Relaxed crystal structures

YHf2Ru3 (P4/mmm), relaxed in r2SCAN:
{"group": "P4/mmm", "cell": {"a": 3.266, "c": 9.955}, "sites": [["Y", "1a", 0, 0, 0], ["Hf", "2g", 0, 0, 0.3365], ["Ru", "1d", 0.5, 0.5, 0.5], ["Ru", "2h", 0.5, 0.5, 0.1849]]}

YHf2Ru3 (P-3m1), relaxed in r2SCAN:
{"group": "P-3m1", "cell": {"a": 4.627, "c": 5.711}, "sites": [["Y", "1a", 0, 0, 0], ["Hf", "2d", "1/3", "2/3", 0.6613], ["Ru", "1b", 0, 0, 0.5], ["Ru", "2d", "1/3", "2/3", 0.1796]]}

YHf2Ru3 (P4/mmm), relaxed in PBEsol:
{"group": "P4/mmm", "cell": {"a": 3.242, "c": 9.875}, "sites": [["Y", "1a", 0, 0, 0], ["Hf", "2g", 0, 0, 0.3363], ["Ru", "1d", 0.5, 0.5, 0.5], ["Ru", "2h", 0.5, 0.5, 0.184]]}

Ru3ZnSi2 (P4/mmm), relaxed in r2SCAN:
{"group": "P4/mmm", "cell": {"a": 2.914, "c": 8.965}, "sites": [["Ru", "1a", 0, 0, 0], ["Ru", "2g", 0, 0, 0.315], ["Zn", "1d", 0.5, 0.5, 0.5], ["Si", "2h", 0.5, 0.5, 0.1686]]}

V2Ru3Si (Cmmm), relaxed in r2SCAN:
{"group": "Cmmm", "cell": {"a": 4.172, "b": 12.523, "c": 5.987}, "sites": [["V", "2a", 0, 0, 0], ["V", "2d", 0, 0, 0.5], ["V", "4i", 0, 0.3333, 0], ["Ru", "4l", 0, 0.5, 0.2578], ["Ru", "8n", 0, 0.1694, 0.2615], ["Si", "4j", 0, 0.337, 0.5]]}

Nb2Ru5SiB2 (P4/mbm), relaxed in r2SCAN:
{"group": "P4/mbm", "cell": {"a": 9.218, "c": 2.941}, "sites": [["Nb", "4g", 0.1768, 0.6768, 0], ["Ru", "2c", 0, 0.5, 0.5], ["Ru", "8j", 0.0671, 0.2113, 0.5], ["Si", "2a", 0, 0, 0], ["B", "4g", 0.3754, 0.8754, 0]]}

Nb2VRu5B2 (P4/mbm), relaxed in r2SCAN:
{"group": "P4/mbm", "cell": {"a": 9.285, "c": 2.953}, "sites": [["Nb", "4g", 0.1767, 0.6767, 0], ["Ru", "2c", 0, 0.5, 0.5], ["Ru", "8j", 0.0699, 0.2133, 0.5], ["V", "2a", 0, 0, 0], ["B", "4g", 0.3766, 0.8766, 0]]}

Sc5WRu6 (Cmmm), relaxed in r2SCAN:
{"group": "Cmmm", "cell": {"a": 4.487, "b": 13.442, "c": 6.359}, "sites": [["Sc", "2a", 0, 0, 0], ["Sc", "4i", 0, 0.3333, 0], ["Sc", "4j", 0, 0.332, 0.5], ["W", "2d", 0, 0, 0.5], ["Ru", "4l", 0, 0.5, 0.2645], ["Ru", "8n", 0, 0.1601, 0.2567]]}

Ru3ZnSi2 (P-3m1), relaxed in r2SCAN:
{"group": "P-3m1", "cell": {"a": 4.119, "c": 5.139}, "sites": [["Zn", "1a", 0, 0, 0], ["Si", "2d", "1/3", "2/3", 0.6823], ["Ru", "1b", 0, 0, 0.5], ["Ru", "2d", "1/3", "2/3", 0.1846]]}

V2Ru3Si (P-3m1), relaxed in r2SCAN:
{"group": "P-3m1", "cell": {"a": 4.172, "c": 5.166}, "sites": [["Si", "1a", 0, 0, 0], ["V", "2d", "1/3", "2/3", 0.6582], ["Ru", "1b", 0, 0, 0.5], ["Ru", "2d", "1/3", "2/3", 0.1559]]}
